Relaxed structures from a DFT study of the reaction O-H* + InMe3 → O-InMe2* + CH4 (first ligand exchange) on hydroxylated α-Al2O3(0001), with 15.3 bridging OH per nm²

They can include metastable forms and reference structures, such as a clean host or a free molecule. Learned potentials proposed many of the starting structures, and made any amorphous part.

A slab (Al49C2H26InO84), relaxed in r2SCAN+rVV10 with the first 35 atoms held:
162
Lattice="12.5758 0 0 -6.2879 10.891 0 0 0 25" pbc="T T F"
Al 0.001 0 6
Al 8.085 1.556 6
Al 3.594 3.112 6
Al -0.897 4.668 6
Al 7.187 6.224 6
Al 2.696 7.78 6
Al -1.796 9.335 6
O 11.002 0.59 6.137
O 1.299 1.069 6.137
O 3.871 1.453 6.137
O 6.511 2.146 6.137
O 9.383 2.625 6.137
O -0.621 3.009 6.137
O 2.019 3.702 6.137
O 4.892 4.181 6.137
O 7.464 4.565 6.137
O -2.472 5.258 6.137
O 0.401 5.737 6.137
O 2.972 6.121 6.137
O 5.612 6.814 6.137
O -4.091 7.293 6.137
O -1.519 7.677 6.137
O 1.121 8.369 6.137
O 3.994 8.848 6.137
O 6.565 9.233 6.137
O -3.37 9.925 6.137
O -0.498 10.404 6.137
O 2.074 10.789 6.137
Al 5.391 1.038 7.002
Al 0.899 2.594 7.002
Al 8.984 4.149 7.002
Al 4.492 5.705 7.002
Al 0.001 7.261 7.002
Al -4.491 8.817 7.002
Al 3.594 10.373 7.002
Al 2.695 0.519 7.28
Al 10.781 2.076 7.284
Al 6.288 3.63 7.28
Al 1.797 5.185 7.282
Al -2.693 6.742 7.281
Al 5.391 8.3 7.279
Al 0.899 9.854 7.279
O 4.277 0.064 8.276
O 6.792 0.559 8.28
O 9.595 0.933 8.284
O -0.217 1.623 8.281
O 2.297 2.115 8.278
O 5.106 2.488 8.281
O 7.867 3.178 8.285
O 10.381 3.671 8.281
O 0.615 4.044 8.28
O 3.379 4.73 8.277
O 5.89 5.225 8.278
O 8.697 5.598 8.28
O -1.113 6.287 8.28
O 1.401 6.783 8.277
O 4.209 7.156 8.277
O 6.97 7.845 8.278
O -3.092 8.337 8.273
O -0.28 8.711 8.275
O 2.479 9.404 8.275
O 4.991 9.896 8.279
O -4.774 10.268 8.277
Al 7.186 6.224 9.146
Al 2.697 7.783 9.137
Al -1.791 9.329 9.14
Al 0.003 0.003 9.155
Al 8.085 1.555 9.155
Al 3.588 3.112 9.151
Al -0.893 4.667 9.156
Al 5.386 1.036 9.606
Al 0.898 2.6 9.62
Al 8.98 4.149 9.613
Al 4.49 5.7 9.608
Al 0.007 7.253 9.617
Al -4.494 8.818 9.605
Al 3.593 10.375 9.615
O 8.367 0.107 10.486
O 11.185 0.483 10.471
O 1.112 0.963 10.467
O 3.865 1.665 10.459
O 6.695 2.026 10.471
O 9.191 2.518 10.472
O -0.623 3.232 10.471
O 2.198 3.59 10.481
O 4.703 4.071 10.469
O 7.455 4.789 10.474
O -2.292 5.144 10.47
O 0.214 5.628 10.473
O 2.97 6.317 10.452
O 5.798 6.704 10.463
O 8.307 7.185 10.456
O -1.516 7.898 10.456
O 1.317 8.269 10.458
O 3.796 8.744 10.465
O 6.565 9.463 10.455
O -3.185 9.808 10.458
O -0.681 10.299 10.456
Al 2.691 0.499 11.386
Al 10.78 2.075 11.396
Al 6.28 3.626 11.378
Al -2.685 6.738 11.386
Al 5.396 8.326 11.381
Al 0.897 9.842 11.376
Al 1.795 5.202 11.474
Al 12.555 0.03 11.735
Al 8.064 1.58 11.731
Al 3.554 3.091 11.712
Al -0.916 4.685 11.725
Al 7.179 6.26 11.707
Al 2.7 7.713 11.679
Al -1.818 9.348 11.7
O 6.963 0.419 12.619
H 4.817 0.595 12.637
O 9.598 1.111 12.585
O -0.423 1.551 12.633
O 2.435 1.963 12.601
O 5.116 2.649 12.554
O 7.639 3.114 12.627
O -2.052 3.56 12.61
O 0.608 4.218 12.609
O 5.992 5.165 12.622
O 8.7 5.768 12.573
O -1.313 6.212 12.625
O 1.603 6.667 12.634
H -0.54 6.804 12.623
O 4.258 7.435 12.582
O 6.783 7.782 12.602
O -2.934 8.22 12.601
H 7.533 8.4 12.635
O -0.273 8.895 12.555
O 5.121 9.806 12.592
O -4.769 10.415 12.56
O -2.214 10.861 12.621
H 0.324 2.172 12.668
H 8.396 3.725 12.657
O 3.16 4.566 12.666
H 3.969 5.083 12.724
O 2.301 9.226 12.729
H 3.096 9.797 12.761
H 4.681 6.626 12.882
H 2.8 1.703 13.449
H -1.654 3.287 13.44
H -2.541 7.95 13.435
H 5.419 9.427 13.423
H 7.351 0.161 13.458
H 9.775 1.386 13.484
H 5.287 2.856 13.472
H 0.772 4.597 13.475
H 6.379 4.883 13.457
H 8.855 6.052 13.474
H -0.233 9.232 13.452
H -4.596 10.644 13.473
In 1.89 7.619 14.458
H -0.79 7.699 15.063
H 3.948 6.053 15.243
H 4.489 7.733 15.315
H -0.133 9.31 15.433
C 0.064 8.234 15.482
C 3.668 7.06 15.558
H 0.153 7.978 16.538
H 3.496 7.064 16.635

A slab (Al49C2H26InO84), relaxed in r2SCAN+rVV10 with the first 35 atoms held:
162
Lattice="12.5758 0 0 -6.2879 10.891 0 0 0 25" pbc="T T F"
Al 0.001 0 6
Al 8.085 1.556 6
Al 3.594 3.112 6
Al -0.897 4.668 6
Al 7.187 6.224 6
Al 2.696 7.78 6
Al -1.796 9.335 6
O 11.002 0.59 6.137
O 1.299 1.069 6.137
O 3.871 1.453 6.137
O 6.511 2.146 6.137
O 9.383 2.625 6.137
O -0.621 3.009 6.137
O 2.019 3.702 6.137
O 4.892 4.181 6.137
O 7.464 4.565 6.137
O -2.472 5.258 6.137
O 0.401 5.737 6.137
O 2.972 6.121 6.137
O 5.612 6.814 6.137
O -4.091 7.293 6.137
O -1.519 7.677 6.137
O 1.121 8.369 6.137
O 3.994 8.848 6.137
O 6.565 9.233 6.137
O -3.37 9.925 6.137
O -0.498 10.404 6.137
O 2.074 10.788 6.137
Al 5.39 1.038 7.002
Al 0.899 2.594 7.002
Al 8.984 4.149 7.002
Al 4.492 5.705 7.002
Al 0.001 7.261 7.002
Al -4.49 8.817 7.002
Al 3.594 10.373 7.002
Al 2.695 0.518 7.28
Al 10.781 2.076 7.282
Al 6.291 3.632 7.28
Al 1.795 5.187 7.282
Al -2.693 6.741 7.281
Al 5.39 8.299 7.282
Al 0.899 9.854 7.279
O 4.277 0.066 8.279
O 6.79 0.56 8.278
O 9.599 0.933 8.278
O -0.214 1.62 8.278
O 2.298 2.117 8.279
O 5.109 2.492 8.279
O 7.868 3.177 8.28
O 10.381 3.671 8.278
O 0.616 4.044 8.283
O 3.378 4.733 8.283
O 5.888 5.226 8.282
O 8.698 5.6 8.279
O -1.116 6.29 8.278
O 1.4 6.781 8.276
O 4.206 7.154 8.284
O 6.969 7.844 8.282
O -3.093 8.338 8.277
O -0.284 8.713 8.275
O 2.482 9.402 8.277
O 4.993 9.893 8.279
O -4.774 10.268 8.278
Al 8.09 1.556 9.15
Al 3.595 3.111 9.14
Al 2.691 7.779 9.149
Al -1.795 9.333 9.148
Al 0.002 0 9.15
Al -0.903 4.668 9.166
Al 7.187 6.221 9.153
Al 5.396 1.035 9.606
Al 0.895 2.601 9.615
Al 8.986 4.151 9.613
Al 4.485 5.709 9.617
Al -0.004 7.264 9.608
Al -4.494 8.814 9.61
Al 3.594 10.371 9.611
O 0.2 5.633 10.45
O 1.311 8.269 10.444
O 8.363 0.119 10.462
O 11.188 0.476 10.468
O 1.116 0.968 10.463
O 3.875 1.675 10.452
O 6.698 2.033 10.466
O 9.196 2.518 10.465
O -0.625 3.226 10.459
O 2.218 3.595 10.481
O 4.706 4.082 10.484
O 7.462 4.788 10.465
O -2.287 5.137 10.475
O 2.966 6.327 10.481
O 5.795 6.7 10.473
O 8.298 7.185 10.465
O -1.521 7.902 10.462
O 3.814 8.739 10.466
O 6.567 9.458 10.465
O -3.187 9.813 10.462
O -0.683 10.299 10.464
Al 2.696 0.514 11.369
Al 10.779 2.077 11.382
Al 6.305 3.63 11.388
Al 1.74 5.182 11.393
Al -2.691 6.729 11.384
Al 5.399 8.298 11.393
Al 0.902 9.847 11.382
Al 12.557 0.026 11.723
Al 8.066 1.57 11.72
Al 3.602 3.115 11.694
Al 7.165 6.243 11.726
Al 2.688 7.8 11.713
Al -1.821 9.351 11.718
Al -0.885 4.677 11.766
O 1.53 6.696 12.527
O 6.942 0.438 12.611
H 4.833 0.592 12.633
O 9.606 1.094 12.566
O -0.421 1.552 12.621
O 2.476 2.008 12.604
H 0.304 2.201 12.613
O 5.13 2.644 12.559
O 7.67 3.093 12.629
O -2.046 3.551 12.617
O 0.636 4.253 12.605
O 6.042 5.105 12.621
O 8.703 5.764 12.571
O -1.331 6.221 12.623
H -0.583 6.841 12.626
O 4.219 7.314 12.578
O 6.769 7.766 12.629
O -2.951 8.225 12.603
H 7.53 8.372 12.65
O -0.281 8.883 12.573
O 2.276 9.316 12.624
O 5.149 9.78 12.614
O -4.762 10.452 12.566
O -2.217 10.88 12.619
H 8.428 3.702 12.653
O 3.185 4.609 12.723
H 3.022 9.938 12.651
H 3.907 5.269 12.776
H 7.346 0.152 13.433
H 2.889 1.65 13.395
H -1.651 3.261 13.443
H 6.46 4.817 13.436
H -2.56 7.94 13.432
H 5.548 9.497 13.441
H 9.773 1.359 13.47
H 5.322 2.862 13.47
H 8.877 6.023 13.475
H 1.559 6.608 13.48
H 4.361 7.607 13.478
H -0.133 9.181 13.47
H -4.592 10.697 13.476
In 1.674 4.206 14.381
H 1.08 1.628 15.035
H 2.509 6.734 15.292
H 0.74 6.644 15.372
H 2.773 1.922 15.497
C 1.764 2.344 15.492
C 1.664 6.081 15.525
H 1.472 2.508 16.53
H 1.726 5.829 16.585

A slab (Al49C2H26InO84), relaxed in r2SCAN+rVV10 with the first 35 atoms held:
162
Lattice="12.5758 0 0 -6.2879 10.891 0 0 0 25" pbc="T T F"
Al 0.001 0 6
Al 8.085 1.556 6
Al 3.594 3.112 6
Al -0.897 4.668 6
Al 7.187 6.224 6
Al 2.696 7.78 6
Al -1.796 9.335 6
O 11.002 0.59 6.137
O 1.299 1.069 6.137
O 3.871 1.453 6.137
O 6.511 2.146 6.137
O 9.383 2.625 6.137
O -0.621 3.009 6.137
O 2.019 3.702 6.137
O 4.892 4.181 6.137
O 7.464 4.565 6.137
O -2.472 5.258 6.137
O 0.401 5.737 6.137
O 2.972 6.121 6.137
O 5.612 6.814 6.137
O -4.091 7.293 6.137
O -1.519 7.677 6.137
O 1.121 8.369 6.137
O 3.994 8.848 6.137
O 6.565 9.233 6.137
O -3.37 9.925 6.137
O -0.498 10.404 6.137
O 2.074 10.789 6.137
Al 5.391 1.038 7.002
Al 0.899 2.594 7.002
Al 8.984 4.149 7.002
Al 4.492 5.705 7.002
Al 0.001 7.261 7.002
Al -4.491 8.817 7.002
Al 3.594 10.373 7.002
Al 2.695 0.519 7.282
Al 10.78 2.074 7.28
Al 6.289 3.63 7.28
Al 1.797 5.189 7.281
Al -2.694 6.743 7.279
Al 5.389 8.299 7.281
Al 0.9 9.853 7.28
O 4.275 0.067 8.282
O 6.788 0.559 8.277
O 9.598 0.932 8.278
O -0.214 1.621 8.278
O 2.298 2.119 8.286
O 5.106 2.49 8.283
O 7.868 3.176 8.28
O 10.38 3.671 8.273
O 0.619 4.044 8.28
O 3.378 4.731 8.282
O 5.889 5.223 8.279
O 8.698 5.6 8.277
O -1.117 6.289 8.275
O 1.4 6.783 8.278
O 4.208 7.154 8.279
O 6.971 7.845 8.279
O -3.093 8.339 8.277
O -0.285 8.712 8.277
O 2.478 9.401 8.278
O 4.993 9.894 8.276
O -4.773 10.27 8.279
Al 0.001 0 9.15
Al 8.087 1.552 9.15
Al -0.899 4.666 9.141
Al 7.188 6.222 9.149
Al 3.596 3.113 9.154
Al 2.697 7.781 9.163
Al -1.795 9.333 9.151
Al 5.389 1.034 9.611
Al 0.9 2.599 9.617
Al 8.979 4.147 9.609
Al 4.49 5.707 9.608
Al -0.003 7.264 9.608
Al -4.492 8.816 9.611
Al 3.59 10.367 9.611
O -0.633 3.225 10.447
O 0.201 5.628 10.448
O 8.36 0.118 10.463
O 11.187 0.475 10.464
O 1.116 0.969 10.471
O 3.866 1.675 10.466
O 6.696 2.031 10.464
O 9.195 2.517 10.464
O 2.212 3.604 10.497
O 4.7 4.08 10.486
O 7.463 4.787 10.464
O -2.293 5.143 10.463
O 2.973 6.33 10.464
O 5.803 6.699 10.459
O 8.303 7.187 10.466
O -1.521 7.899 10.461
O 1.303 8.254 10.463
O 3.799 8.741 10.461
O 6.565 9.458 10.46
O -3.186 9.81 10.47
O -0.683 10.298 10.466
Al 2.695 0.509 11.388
Al 10.779 2.066 11.382
Al 6.299 3.625 11.38
Al 1.766 5.224 11.387
Al -2.686 6.737 11.388
Al 5.383 8.299 11.372
Al 0.906 9.845 11.386
Al 12.553 0.017 11.723
Al 8.064 1.57 11.722
Al 3.576 3.108 11.726
Al -0.927 4.673 11.703
Al 7.169 6.249 11.718
Al -1.813 9.348 11.723
Al 2.645 7.763 11.757
O 0.625 4.176 12.521
O 4.239 7.326 12.535
O 6.943 0.438 12.614
H 4.832 0.587 12.64
O 9.605 1.096 12.564
O -0.424 1.54 12.625
O 2.46 1.997 12.636
H 0.324 2.161 12.639
O 5.13 2.637 12.552
O 7.663 3.096 12.626
O -2.046 3.549 12.604
O 6.036 5.112 12.607
H 4.08 5.194 12.596
O 8.707 5.766 12.569
O -1.303 6.194 12.621
O 1.591 6.613 12.639
H -0.525 6.781 12.64
O 6.764 7.767 12.622
O -2.931 8.213 12.615
H 7.515 8.383 12.649
O -0.271 8.876 12.565
O 2.273 9.311 12.635
O 5.138 9.779 12.605
H 3.04 9.909 12.646
O -4.767 10.434 12.568
O -2.216 10.872 12.628
H 8.419 3.707 12.65
O 3.273 4.647 12.719
H 7.354 0.142 13.43
H 2.876 1.679 13.441
H -1.661 3.269 13.438
H 6.428 4.822 13.435
H 4.437 7.567 13.44
H -2.522 7.925 13.434
H 5.518 9.488 13.437
H 9.78 1.345 13.471
H 5.343 2.819 13.466
H 0.662 4.366 13.462
H 8.867 6.034 13.474
H -0.101 9.128 13.471
H -4.608 10.684 13.477
In 2.361 5.868 14.412
H 4.879 6.664 15.227
H 1.052 3.545 15.274
H -0.092 4.906 15.319
H 3.751 8.032 15.377
C 0.943 4.607 15.508
C 3.871 6.956 15.531
H 1.139 4.735 16.573
H 3.762 6.755 16.596
